Relaxed structures from a DFT study of interstitial O in amorphous In-Ga-Zn oxide (In:Ga:Zn = 1:2:1)

They can include metastable forms and reference structures, such as a clean host or a free molecule. Learned potentials proposed many of the starting structures, and made any amorphous part.

A periodic cell (Ga36In18O100Zn18, charge -2), relaxed in HSE06:
172
Lattice="13.0226 0 0 0 13.0226 0 0 0 13.0226" pbc="T T T"
O 10.931 13.004 0.137
Zn 7.054 1.578 0.284
O 2.431 4.138 0.325
O 0.834 12.213 0.256
O 6.391 9.239 0.439
Ga 5.959 7.449 0.545
O 2.25 6.773 0.563
Zn 8.999 6.879 0.72
O 10.885 2.934 0.916
O 4.038 11.222 0.918
O 7.29 3.692 1.031
Ga 10.784 9.233 1.055
O 1.334 9.421 1.232
Zn 2.166 11.14 1.231
O 6.063 12.979 1.194
O 8.6 1.331 1.547
O 11.868 7.728 1.478
In 12.275 12.227 1.578
O 4.463 2.507 1.697
O 9.926 5.417 1.658
O 9.189 8.565 1.724
In 5.922 10.867 1.871
In 9.115 3.296 2.119
In 5.451 4.439 2.073
In 1.726 5.47 2.065
O 11.347 10.559 2.112
O 5.558 6.65 2.157
Zn 12.431 2.967 2.346
Ga 11.507 6.131 2.324
O 8.041 11.365 2.339
O 12.825 4.871 2.502
Zn 0.302 8.527 2.549
Zn 5.085 0.75 2.71
O 1.334 2.305 2.696
Ga 8.275 0.105 2.818
O 12.219 0.877 2.94
Ga 3.095 2.769 2.96
Ga 8.464 9.671 3.019
O 0.977 11.918 3.034
O 3.29 4.606 3.06
O 6.689 9.217 3.198
O 1.255 6.985 3.447
Ga 1.038 0.72 3.588
O 10.749 3.098 3.623
Ga 5.55 7.85 3.606
O 5.247 11.797 3.712
O 6.899 0.919 3.839
O 4.013 8.84 3.782
O 3.524 1.187 3.852
O 8.198 4.002 3.886
O 5.402 3.724 4.018
O 9.649 0.117 4.107
O 11.216 6.433 4.203
O 12.636 9.137 4.233
Ga 10.984 1.377 4.266
Ga 0.273 10.818 4.447
O 9.535 9.723 4.499
Zn 3.864 10.698 4.507
In 9.821 4.896 4.777
In 2.364 8.13 4.81
Zn 10.95 8.44 4.802
Zn 0.156 5.944 4.904
In 6.938 2.784 5.048
O 5.813 6.69 4.984
O 1.937 10.223 5.034
Ga 6.274 12.58 5.055
Ga 4.891 5.086 5.161
O 1.24 0.702 5.392
In 9.823 11.552 5.445
O 0.638 4.148 5.538
O 12.107 11.728 5.511
O 7.643 11.661 5.813
In 3.326 0.746 5.931
O 11.658 1.355 5.947
O 3.331 5.517 5.975
O 8.918 6.324 6.08
O 1.117 7.164 6.145
O 5.631 0.89 6.196
O 3.857 11.787 6.152
Zn 12.21 3.196 6.394
O 10.332 3.747 6.35
O 6.127 4.4 6.441
Ga 2.206 4.09 6.455
Zn 7.049 6.196 6.501
Ga 12.885 0.063 6.636
O 7.944 2.127 6.724
O 3.347 2.683 6.672
O 3.521 8.597 6.663
O 10.827 8.562 6.907
In 2.407 10.599 7.136
O 11.816 6.134 7.293
Ga 10.153 6.799 7.337
Zn 12.807 7.994 7.344
O 10.172 11.559 7.52
Ga 9.401 2.894 7.605
Zn 7.19 11.008 7.605
O 1.384 12.463 7.61
Ga 6.769 1.054 7.715
Zn 4.933 3.427 7.676
In 2.52 6.827 7.715
Ga 4.972 8.549 7.807
O 6.464 7.466 7.9
O 0.745 9.593 7.912
O 8.371 9.546 8.107
Ga 10.178 9.821 8.133
O 1.971 4.814 8.178
O 5.444 10.272 8.19
O 12.314 3.323 8.291
O 12.192 0.358 8.483
O 7.273 12.621 8.648
O 9.452 1.468 8.776
Ga 10.422 12.956 8.777
O 5.772 2.026 8.874
In 12.936 5.205 8.893
O 9.106 4.051 9.016
O 9.168 6.864 8.968
O 0.827 7.148 8.999
O 3.897 7.679 9.024
Ga 7.767 8.093 9.001
O 4.538 4.369 9.255
O 2.803 10.96 9.257
Ga 1.243 12.15 9.417
In 12.764 2.059 9.787
O 10.817 9.303 9.775
Ga 4.546 10.83 9.752
In 1.008 9.031 9.928
Ga 2.795 4.37 9.95
Ga 9.694 5.423 10.073
O 11.46 5.863 10.235
Ga 5.294 2.969 10.418
O 0.93 3.85 10.395
O 10.249 12.097 10.37
O 1.175 0.645 10.484
O 0.356 10.941 10.458
Zn 6.888 12.849 10.512
In 8.889 2.625 10.587
O 5.188 9.368 10.733
O 5.023 12.275 10.733
Ga 3.911 7.801 10.839
O 7.937 8.621 10.793
O 6.934 3.688 10.948
O 2.876 5.977 10.908
Zn 11.605 10.865 10.896
O 11.001 2.221 11.009
O 3.52 3.016 11.076
Ga 9.747 8.801 11.188
O 2.521 8.878 11.385
O 8.152 0.963 11.631
O 9.232 4.589 11.677
Ga 6.689 9.719 11.714
Ga 11.984 6.757 11.782
O 0.017 8.211 11.754
O 7.479 11.347 11.78
O 5.452 1.769 12.162
O 10.229 7.351 12.185
In 9.279 12.23 12.2
Ga 1.326 0.673 12.345
Zn 0.764 3.951 12.321
O 4.67 7.139 12.353
O 10.335 10.116 12.414
Ga 6.969 4.656 12.474
Ga 3.452 5.652 12.612
Ga 11.383 1.688 12.702
In 4.608 12.827 12.674
O 0.173 2.05 12.751
O 12.446 5.318 12.796
Ga 1.554 8.305 12.849
Ga 3.851 2.723 12.898
Zn 10.696 4.561 12.902
O 7.346 6.41 12.924
O 2.962 1.018 13.01
O 5.019 4.595 13.007
